Relaxed surfaces of HfTiO4 (P21212)

Miller indices refer to the conventional cell with roughly a = 4.8 Å, b = 5.1 Å, c = 5.7 Å. A slab's termination, or an adsorbate's site, needn't be the most stable one. Unless it was free, the lattice is the bulk crystal's, which may come from another functional.

A (012) slab (20 Hf, 80 O and 20 Ti atoms), relaxed in r2SCAN:
120
Lattice="9.4136 0 0 4.7068 11.6226 0 0 0 26.7456" pbc="T T F"
O 6.399 10.329 7.316
O 0.803 1.588 7.442
O 5.07 4.911 7.458
O 5.953 7.542 7.548
O 10.587 7.525 7.545
O 11.057 10.388 7.461
O 6.882 2.126 7.632
O 9.586 4.79 7.556
O 3.824 1.547 8.036
Hf 8.984 2.941 8.181
Hf 5.032 3.08 8.246
Hf 2.159 0.416 8.269
Ti 6.961 8.924 8.277
Ti 11.61 8.879 8.266
Ti 9.632 6.313 8.498
Ti 4.98 6.383 8.493
Hf 6.976 0.32 8.608
O 3.475 7.475 9.034
O 8.191 7.45 9.106
O 8.165 10.323 9.061
O 12.908 10.337 9.118
O 3.419 4.066 9.223
O 7.742 4.241 9.214
O 8.38 1.459 9.573
O 10.298 3.056 9.943
O 6.028 8.867 9.905
O 10.744 8.876 9.912
O 10.713 5.898 9.969
O 1.208 0.242 10.05
O 5.655 0.315 10.079
O 5.901 5.946 10.068
O 5.653 2.92 10.161
Ti 2.328 4.261 10.536
Hf 9.327 10.22 10.625
Ti 6.973 4.317 10.748
Hf 4.753 10.316 10.668
Hf 11.88 7.437 10.986
Hf 7.11 7.454 11.02
Ti 9.42 1.816 11.094
Ti 4.787 1.667 11.365
O 8.087 5.765 11.55
O 3.383 5.732 11.552
O 3.638 0.124 11.695
O 3.412 2.893 11.673
O 3.749 8.806 11.741
O 8.353 0.085 11.78
O 8.121 3.002 11.766
O 8.399 8.828 11.756
O 10.684 4.251 12.377
O 5.929 4.27 12.514
O 10.504 7.387 12.472
O 5.875 10.168 12.539
O 10.564 10.214 12.528
O 1.278 1.392 12.553
O 5.774 7.346 12.567
O 5.972 1.438 12.69
Hf 9.499 5.706 13.024
Hf 4.664 5.679 13.141
Ti 7.033 11.489 13.123
Ti 11.902 11.447 13.202
Ti 4.695 8.766 13.52
Ti 9.516 8.957 13.517
Hf 2.37 2.997 13.551
Hf 7.079 3.027 13.666
O 8.346 7.278 14.011
O 3.614 7.306 14.112
O 3.426 1.345 14.166
O 8.135 1.332 14.165
O 8.304 4.487 14.194
O 8.215 10.149 14.152
O 12.926 10.139 14.154
O 3.597 4.4 14.284
O 10.498 5.714 14.915
O 10.703 8.634 14.921
O 6.036 11.515 14.898
O 5.744 5.8 15.02
O 5.99 8.562 14.971
O 10.799 11.515 14.983
O 10.423 2.943 15.077
O 5.736 2.97 15.191
Ti 7.146 7.013 15.309
Ti 11.77 6.933 15.631
Hf 4.784 1.258 15.675
Hf 9.481 1.267 15.702
Ti 9.364 4.408 15.933
Hf 6.981 10.094 16.005
Hf 11.773 10.034 16.057
Ti 4.66 4.446 16.154
O 8.023 5.771 16.543
O 8.258 2.774 16.608
O 7.996 8.381 16.596
O 3.539 8.457 16.627
O 3.638 2.808 16.737
O 3.228 5.664 16.736
O 8.369 11.451 16.763
O 13.088 11.461 16.79
O 10.707 7.247 17.132
O 10.181 4.415 17.448
O 5.737 4.668 17.475
O 1.128 1.266 17.585
O 5.803 10.008 17.573
O 10.53 9.969 17.607
O 5.811 1.214 17.655
Hf 9.284 8.376 18.097
Ti 7.325 2.293 18.178
Ti 2.558 2.433 18.206
Hf 7.363 5.606 18.442
Hf 4.526 8.287 18.399
Ti 4.628 11.395 18.407
Ti 9.218 11.455 18.417
Hf 11.326 5.77 18.527
O 6.2 7.175 18.653
O 8.305 1.146 19.13
O 3.5 1.191 19.139
O 9.231 6.55 19.062
O 7.403 3.766 19.211
O 2.543 3.94 19.178
O 3.173 7.113 19.23
O 8.649 9.943 19.218
O 4.082 9.984 19.373

A (102) slab (10 Hf, 40 O and 10 Ti atoms), relaxed in r2SCAN:
60
Lattice="5.0826 0 0 0 10.9714 0 0 0 26.6575" pbc="T T F"
O 2.267 3.298 7.49
O 0.682 5.534 7.5
O 1.181 0.315 7.82
O 1.213 8.263 8.239
Ti 5.046 6.919 8.401
Ti 1.955 4.68 8.494
Hf 2.311 1.684 8.737
O 3.258 6.047 8.761
O 3.999 8.545 8.892
O 4.278 2.587 9.046
Hf 0.269 10.18 9.137
O 3.518 0.157 9.407
Hf 2.48 7.759 9.85
O 1.645 3.499 10.038
O 0.793 6.41 10.014
O 1.081 0.953 10.296
O 1.677 9.482 10.479
Ti 5.005 2.553 10.6
Ti 2.739 10.927 11.247
O 4.256 4.245 11.36
O 3.427 1.741 11.516
O 3.364 7.143 11.603
O 4.246 9.926 11.593
Hf 5.06 6.018 11.9
Hf 2.569 3.498 12.34
O 0.851 2.47 12.584
O 1.733 5.315 12.63
O 0.91 7.827 12.709
O 1.663 10.583 12.87
Ti 0.068 9.449 13.15
Ti 2.61 7.042 13.508
O 4.204 5.908 13.788
O 3.452 8.663 13.949
O 4.275 0.205 14.028
O 3.392 3.049 14.073
Hf 0.028 2.021 14.317
Hf 2.518 10.473 14.758
O 0.886 3.779 15.141
O 1.704 6.564 15.065
O 0.823 9.348 15.054
O 1.715 1.274 15.298
Ti 0.198 5.564 15.41
Ti 2.463 2.967 16.057
O 4.219 7.009 16.178
O 3.622 4.566 16.362
O 4.186 2.02 16.619
O 3.334 10.081 16.643
Hf 5.022 8.732 16.807
O 0.977 5.362 17.25
Hf 2.81 6.31 17.521
O 1.736 2.932 17.612
O 1.458 7.946 17.765
Hf 4.852 3.835 17.92
O 0.717 10.444 17.897
Ti 4.496 0.839 18.163
Ti 2.505 9.572 18.257
O 3.755 8.228 18.418
O 3.722 5.204 18.837
O 4.809 2.222 19.167
O 3.224 10.956 19.158

A (101) slab (6 Hf, 24 O and 6 Ti atoms), relaxed in r2SCAN:
36
Lattice="5.0826 0 0 0 7.3422 0 0 0 24.8302" pbc="T T F"
O 1.484 1.87 7.643
O 3.444 5.697 7.632
O 4.22 2.825 8.228
O 0.883 6.608 8.304
Ti 0.159 1.054 8.433
Hf 4.997 4.704 8.371
O 1.745 4.284 9.115
Ti 2.574 6.179 9.134
O 3.396 0.514 9.195
Hf 2.562 2.46 9.346
O 0.817 1.514 10.073
O 4.195 5.156 10.084
O 1.608 6.184 11.087
O 3.348 2.603 11.241
Ti 0.086 5.305 11.811
Hf 5.057 1.692 11.978
O 0.89 3.637 12.012
O 4.275 7.177 11.961
O 3.431 4.811 12.819
O 1.734 1.272 12.869
Hf 2.516 6.756 12.853
Ti 2.627 3.144 13.019
O 0.807 5.845 13.589
O 4.15 2.265 13.743
O 1.654 3.292 14.746
O 3.359 6.934 14.757
Hf 0.021 5.988 15.485
O 0.855 0.592 15.635
Ti 0.033 2.27 15.696
O 4.286 4.164 15.716
Ti 2.701 0.053 16.397
O 3.424 1.84 16.527
Hf 2.456 3.744 16.459
O 1.679 5.624 16.602
O 0.903 2.751 17.198
O 4.025 6.578 17.187

A (111) slab (8 Hf, 32 O and 8 Ti atoms), relaxed in r2SCAN with the first 19 atoms held:
48
Lattice="6.9273 0 0 3.1981 6.6091 0 0 0 26.3268" pbc="T T F"
Hf 3.995 0.809 11.419
Ti 5.594 4.152 11.443
O 5.961 0.273 11.577
O 7.093 5.262 11.764
Hf 7.458 1.582 11.893
Ti 9.057 4.848 11.869
O 4.095 4.942 12.286
O 1.939 3.105 12.582
O 6.05 2.887 12.938
O 3.696 1.105 13.389
O 1.095 0.894 13.734
O 8.956 5.511 13.815
Ti 2.396 2.348 14.388
Hf 3.995 5.613 14.364
O 5.961 5.077 14.522
O 3.895 3.457 14.708
Ti 5.859 3.043 14.814
Hf 7.458 6.387 14.838
O 7.824 3.137 15.231
O 3.235 4.758 7.619
O 5.386 2.526 7.815
O 7.589 4.517 7.869
O 2.293 2.011 8.397
Hf 7.213 2.648 8.497
Ti 8.862 5.603 8.538
O 0.281 0.498 8.7
Hf 3.88 3.273 8.773
Ti 2.112 0.093 9.119
O 4.025 0.17 9.338
O 5.165 4.881 9.663
O 2.348 4.576 10.048
O 6.956 2.906 10.439
O 4.33 2.669 10.749
O 2.007 0.68 10.883
O 5.647 1.359 15.467
O 2.834 1.122 15.859
O 3.68 5.881 16.313
O 7.989 5.683 16.673
O 5.763 3.759 16.912
Hf 7.76 3.717 17.16
Ti 6.048 0.549 17.533
Ti 2.752 1.241 17.732
O 7.607 1.737 17.745
Hf 4.235 4.829 17.834
O 2.735 3.323 17.856
O 4.538 1.355 18.184
O 5.577 6.227 18.428
O 9.74 5.98 18.755
